Relaxed structures from a DFT study of the recoil ejection of Cl from the surface of initially bare TiN(100), then modified (N replaced by 3 Cl: 1.4 per nm²)

They can include metastable forms, forms that only their symmetry keeps from distorting, and reference structures, such as a clean host or a free molecule. Many lattices were held, and may come from another functional. Learned potentials proposed many of the starting structures, and made any amorphous part.

A slab (3 Cl, 31 N and 32 Ti atoms), relaxed in r2SCAN with the first 32 atoms held:
66
Lattice="8.4487 0 0 0 8.4487 0 0 0 22.8" pbc="T T F"
N 0 0 2
Ti 2.112 0 2
N 4.224 0 2
Ti 6.337 0 2
Ti 0 2.112 2
N 2.112 2.112 2
Ti 4.224 2.112 2
N 6.337 2.112 2
N 0 4.224 2
Ti 2.112 4.224 2
N 4.224 4.224 2
Ti 6.337 4.224 2
Ti 0 6.337 2
N 2.112 6.337 2
Ti 4.224 6.337 2
N 6.337 6.337 2
Ti 0 0 4.112
N 2.112 0 4.112
Ti 4.224 0 4.112
N 6.337 0 4.112
N 0 2.112 4.112
Ti 2.112 2.112 4.112
N 4.224 2.112 4.112
Ti 6.337 2.112 4.112
Ti 0 4.224 4.112
N 2.112 4.224 4.112
Ti 4.224 4.224 4.112
N 6.337 4.224 4.112
N 0 6.337 4.112
Ti 2.112 6.337 4.112
N 4.224 6.337 4.112
Ti 6.337 6.337 4.112
Ti 2.112 0 6.242
Ti 2.112 4.224 6.236
Ti 6.336 4.224 6.169
N 0.007 0 6.257
N 4.217 0 6.257
Ti 6.336 0 6.268
Ti 0.005 2.139 6.3
N 2.112 2.103 6.285
Ti 4.219 2.139 6.301
N 6.336 2.112 6.268
N 4.227 4.224 6.259
N 8.445 4.224 6.259
Ti 0.005 6.31 6.3
N 2.112 6.346 6.285
Ti 4.219 6.31 6.301
N 6.336 6.336 6.268
Ti 0.019 0 8.288
N 2.111 0 8.336
Ti 4.204 0 8.288
Ti 6.336 2.01 8.313
Ti 0.106 4.224 8.314
N 2.112 4.224 8.335
Ti 4.117 4.224 8.315
Ti 6.336 6.438 8.313
N 6.336 0 8.418
N 4.248 2.125 8.409
N 8.423 2.125 8.407
N 4.248 6.323 8.409
N 8.423 6.323 8.406
Ti 2.111 2.081 8.544
Ti 2.111 6.368 8.544
Cl 6.337 4.224 9.893
Cl 2.101 2.09 10.843
Cl 2.099 6.358 10.843
